Relaxed crystal structures

NaBaAgH4 (P3m1), relaxed in r2SCAN:
{"group": "P3m1", "cell": {"a": 5.72, "c": 7.674}, "sites": [["Na", "1a", 0, 0, 0], ["Na", "1b", "1/3", "2/3", 0.1896], ["Ba", "1a", 0, 0, 0.4818], ["Ba", "1c", "2/3", "1/3", 0.8479], ["Ag", "1b", "1/3", "2/3", 0.7128], ["Ag", "1c", "2/3", "1/3", 0.2794], ["H", "1b", "1/3", "2/3", 0.4818], ["H", "1c", "2/3", "1/3", 0.5099], ["H", "3d", 0.1619, 0.8381, 0.7973], ["H", "3d", 0.8318, 0.1682, 0.1794]]}
